Relaxed structures from a DFT study of gaseous InH2(iPr); name: dihydrido(isopropyl)indium

They can include metastable forms and fragments. An ion may have rearranged or come apart. Learned potentials proposed many of the starting structures.

The neutral form of InH2(iPr) (3 C, 9 H and 1 In atoms, singlet), relaxed in ωB97X-D3(BJ):
13
pbc="F F F"
In -0.364 -0.424 1.928
H -1.08 -1.936 2.372
H 0.346 0.565 3.159
C 0.752 1.233 -0.416
C -0.357 0.214 -0.134
C -0.295 -0.981 -1.093
H 0.713 1.592 -1.461
H 1.754 0.795 -0.266
H 0.682 2.115 0.242
H -1.332 0.716 -0.278
H 0.649 -1.543 -0.983
H -0.35 -0.654 -2.148
H -1.119 -1.693 -0.922

The cation of InH2(iPr) (3 C, 9 H and 1 In atoms, charge +1, doublet), relaxed in ωB97X-D3(BJ):
13
pbc="F F F"
In 1.836 0.395 -0.958
H 2.332 -0.914 -1.877
H 1.806 1.947 -0.333
C -1.096 0.007 -0.881
C -0.152 -0.547 0.145
C -0.15 -0.012 1.538
H -0.874 -0.327 -1.909
H -1.175 1.107 -0.842
H -2.112 -0.381 -0.661
H 0.135 -1.602 0.02
H -0.23 1.086 1.572
H 0.721 -0.344 2.124
H -1.042 -0.415 2.062

The anion of InH2(iPr) (3 C, 9 H and 1 In atoms, charge -1, doublet), relaxed in ωB97X-D3(BJ):
13
pbc="F F F"
In 0.022 -0.626 1.997
H -1.279 -1.808 2.359
H -0.03 0.749 3.149
C 0.779 1.212 -0.446
C -0.256 0.15 -0.078
C -0.291 -0.969 -1.119
H 0.613 1.644 -1.458
H 1.8 0.788 -0.441
H 0.778 2.048 0.276
H -1.254 0.632 -0.054
H 0.672 -1.511 -1.15
H -0.485 -0.593 -2.149
H -1.069 -1.716 -0.886

The neutral form of InH(iPr) (3 C, 8 H and 1 In atoms, doublet), relaxed in ωB97X-D3(BJ):
12
pbc="F F F"
In -0.375 -1.173 1.914
H 0.303 -0.019 3.076
C 1.196 -0.329 -0.56
C -0.275 -0.522 -0.194
C -1.066 0.778 -0.325
H 1.297 0.057 -1.583
H 1.683 0.394 0.103
H 1.762 -1.264 -0.508
H -0.718 -1.294 -0.825
H -0.995 1.179 -1.345
H -2.129 0.64 -0.104
H -0.682 1.551 0.349

The cation of InH(iPr) (3 C, 8 H and 1 In atoms, charge +1, singlet), relaxed in ωB97X-D3(BJ):
12
pbc="F F F"
In 1.372 -1.608 0.182
H 2.158 -3.055 0.488
C -0.096 0.839 1.136
C 0.344 0.208 -0.189
C -0.822 -0.04 -1.152
H -0.582 1.794 0.92
H 0.741 1.044 1.808
H -0.824 0.218 1.664
H 1.096 0.841 -0.671
H -1.306 0.917 -1.362
H -0.502 -0.46 -2.108
H -1.58 -0.697 -0.717

The anion of InH(iPr) (3 C, 8 H and 1 In atoms, charge -1, singlet), relaxed in ωB97X-D3(BJ):
12
pbc="F F F"
In -0.414 -1.275 2.035
H 0.421 0.308 2.651
C 1.176 -0.344 -0.533
C -0.281 -0.548 -0.136
C -1.066 0.747 -0.307
H 1.298 0.022 -1.571
H 1.651 0.392 0.126
H 1.757 -1.272 -0.452
H -0.723 -1.322 -0.779
H -1.021 1.151 -1.336
H -2.128 0.618 -0.059
H -0.671 1.523 0.361
